Relaxed structures: Fm-3m NiSi2(110) on Cmcm YSi(010)

4 cells of NiSi2(110) on 5 of YSi(010), with [1-10] along [001]; the film is strained by +1.0% and −0.5% in the plane and +0.1% along its normal. The learned potential PET-MAD placed the film on the substrate, for up to three pairs of terminations. DFT then relaxed up to 6 Å on each side of the interface, with the rest of the substrate held and the rest of the film rigid, and the same atoms of each slab alone.

The interface (28 Ni, 86 Si and 30 Y atoms), relaxed in r2SCAN+rVV10:
144
Lattice="3.8368 0 0 0 21.3811 0 0 0 40.32" pbc="T T F"
Y 2.869 0.006 6.515
Y 2.869 4.282 6.515
Y 2.869 8.559 6.515
Y 2.869 12.835 6.515
Y 2.869 17.111 6.515
Si 0.952 2.142 7.117
Si 0.952 6.419 7.117
Si 0.952 10.695 7.117
Si 0.952 14.971 7.117
Si 0.952 19.247 7.117
Si 2.872 2.14 8.693
Si 2.872 6.416 8.693
Si 2.872 10.692 8.693
Si 2.872 14.969 8.693
Si 2.872 19.245 8.693
Y 0.956 0 9.401
Y 0.956 4.276 9.401
Y 0.956 8.552 9.401
Y 0.956 12.828 9.401
Y 0.956 17.104 9.401
Y 2.878 2.138 11.695
Y 2.878 6.414 11.695
Y 2.878 10.691 11.695
Y 2.878 14.967 11.695
Y 2.878 19.243 11.695
Si 0.959 0 12.376
Si 0.959 4.276 12.376
Si 0.959 8.552 12.376
Si 0.959 12.829 12.376
Si 0.959 17.105 12.376
Si 2.878 0 13.971
Si 2.878 4.276 13.971
Si 2.878 8.552 13.971
Si 2.878 12.829 13.971
Si 2.878 17.105 13.971
Y 0.959 2.138 14.651
Y 0.959 6.414 14.651
Y 0.959 10.691 14.651
Y 0.959 14.967 14.651
Y 0.959 19.243 14.651
Y 2.881 0.01 16.949
Y 2.881 12.832 16.93
Y 2.88 17.106 16.906
Y 2.881 4.291 17.005
Y 2.881 8.547 16.992
Si 0.963 10.696 17.631
Si 0.962 14.973 17.602
Si 0.962 19.245 17.6
Si 0.963 2.144 17.658
Si 0.964 6.421 17.723
Si 2.88 15.006 19.116
Si 2.881 19.204 19.111
Si 2.883 2.105 19.188
Si 2.883 10.749 19.152
Si 2.883 6.436 19.273
Y 0.964 12.905 20.01
Y 0.962 17.1 19.958
Y 0.964 21.294 20.06
Y 0.966 8.711 20.227
Y 0.966 4.19 20.256
Si 2.889 0.052 22.39
Si 2.889 2.7 22.359
Si 2.888 5.246 22.401
Si 2.888 7.861 22.421
Si 2.889 10.413 22.35
Si 2.889 13.049 22.37
Si 2.898 16.005 22.377
Si 2.899 18.692 22.375
Ni 0.97 6.55 22.517
Ni 0.97 1.424 22.555
Ni 0.971 11.681 22.581
Ni 0.982 17.353 22.62
Si 0.975 0.002 24.309
Si 0.974 13.175 24.276
Ni 2.893 14.539 24.294
Si 0.976 15.905 24.325
Si 0.973 2.647 24.408
Ni 2.891 3.96 24.439
Si 0.973 5.262 24.371
Si 0.973 7.862 24.362
Ni 2.891 9.165 24.441
Si 0.973 10.482 24.429
Si 0.975 18.696 24.382
Ni 2.893 20.044 24.37
Si 2.893 10.578 26.248
Si 2.893 13.259 26.221
Si 2.893 15.908 26.197
Si 2.893 18.632 26.217
Ni 0.975 1.248 26.312
Si 2.893 2.582 26.257
Si 2.893 5.266 26.285
Ni 0.974 6.575 26.327
Si 2.893 7.882 26.294
Ni 0.975 11.93 26.296
Ni 0.974 17.266 26.278
Si 2.894 21.312 26.261
Si 0.973 2.58 28.169
Ni 2.893 3.909 28.169
Si 0.976 5.239 28.17
Si 0.973 7.925 28.169
Ni 2.893 9.255 28.169
Si 0.976 10.584 28.17
Si 0.973 13.27 28.169
Ni 2.893 14.6 28.169
Si 0.976 15.929 28.17
Si 0.973 18.616 28.169
Ni 2.893 19.945 28.169
Si 0.976 21.275 28.17
Si 2.894 2.553 30.045
Si 2.893 5.267 30.044
Si 2.894 7.898 30.045
Si 2.893 10.613 30.044
Si 2.894 13.243 30.045
Si 2.893 15.958 30.044
Si 2.894 18.589 30.045
Si 2.893 21.303 30.044
Ni 0.975 1.238 30.054
Ni 0.975 6.583 30.054
Ni 0.975 11.929 30.054
Ni 0.975 17.274 30.054
Ni 2.895 3.912 31.844
Ni 2.895 9.258 31.844
Ni 2.895 14.603 31.844
Ni 2.895 19.948 31.844
Si 0.977 2.589 31.994
Si 0.977 5.236 31.996
Si 0.977 7.934 31.994
Si 0.977 10.581 31.996
Si 0.977 13.28 31.994
Si 0.977 15.927 31.996
Si 0.977 18.625 31.994
Si 0.977 21.272 31.996
Ni 0.979 1.241 33.781
Ni 0.979 6.587 33.781
Ni 0.979 11.932 33.781
Ni 0.979 17.277 33.781
Si 2.898 2.649 33.89
Si 2.899 5.177 33.892
Si 2.898 7.994 33.89
Si 2.899 10.522 33.892
Si 2.898 13.34 33.89
Si 2.899 15.867 33.892
Si 2.898 18.685 33.89
Si 2.899 21.213 33.892

The strained slab of Fm-3m NiSi2(110) alone (28 Ni and 56 Si atoms), relaxed in r2SCAN+rVV10:
84
Lattice="3.8368 0 0 0 21.3811 0 0 0 25.6" pbc="T T F"
Si 2.898 2.649 7.086
Si 2.898 5.182 7.086
Si 2.898 7.994 7.086
Si 2.898 10.528 7.086
Si 2.898 13.339 7.086
Si 2.898 15.873 7.086
Si 2.898 18.685 7.086
Si 2.898 21.218 7.086
Ni 0.98 1.243 7.172
Ni 0.98 6.588 7.172
Ni 0.98 11.934 7.172
Ni 0.98 17.279 7.172
Si 0.979 2.594 8.957
Si 0.979 5.237 8.957
Si 0.979 7.939 8.957
Si 0.979 10.582 8.957
Si 0.979 13.284 8.957
Si 0.979 15.928 8.957
Si 0.979 18.63 8.957
Si 0.979 21.273 8.957
Ni 2.897 3.915 9.118
Ni 2.897 9.261 9.118
Ni 2.897 14.606 9.118
Ni 2.897 19.951 9.118
Ni 0.978 1.242 10.902
Si 2.896 2.562 10.916
Si 2.896 5.268 10.916
Ni 0.978 6.588 10.902
Si 2.896 7.908 10.916
Si 2.896 10.613 10.916
Ni 0.978 11.933 10.902
Si 2.896 13.253 10.916
Si 2.896 15.959 10.916
Ni 0.978 17.278 10.902
Si 2.896 18.598 10.916
Si 2.896 21.304 10.916
Si 0.976 2.585 12.803
Ni 2.895 3.915 12.803
Si 0.978 5.244 12.804
Si 0.976 7.931 12.803
Ni 2.895 9.26 12.803
Si 0.978 10.59 12.804
Si 0.976 13.276 12.803
Ni 2.895 14.606 12.803
Si 0.978 15.935 12.804
Si 0.976 18.621 12.803
Ni 2.895 19.951 12.803
Si 0.978 21.28 12.804
Ni 0.977 1.244 14.688
Si 2.896 2.558 14.679
Si 2.895 5.273 14.678
Ni 0.977 6.589 14.688
Si 2.896 7.904 14.679
Si 2.895 10.618 14.678
Ni 0.977 11.934 14.688
Si 2.896 13.249 14.679
Si 2.895 15.963 14.678
Ni 0.977 17.279 14.688
Si 2.896 18.594 14.679
Si 2.895 21.309 14.678
Ni 2.897 3.918 16.478
Ni 2.897 9.263 16.478
Ni 2.897 14.608 16.478
Ni 2.897 19.954 16.478
Si 0.979 2.595 16.628
Si 0.979 5.242 16.63
Si 0.979 7.94 16.628
Si 0.979 10.587 16.63
Si 0.979 13.285 16.628
Si 0.979 15.932 16.63
Si 0.979 18.63 16.628
Si 0.979 21.277 16.63
Ni 0.981 1.247 18.415
Ni 0.981 6.592 18.415
Ni 0.981 11.938 18.415
Ni 0.981 17.283 18.415
Si 2.9 2.655 18.524
Si 2.901 5.183 18.526
Si 2.9 8 18.524
Si 2.901 10.528 18.526
Si 2.9 13.345 18.524
Si 2.901 15.873 18.526
Si 2.9 18.691 18.524
Si 2.901 21.218 18.526
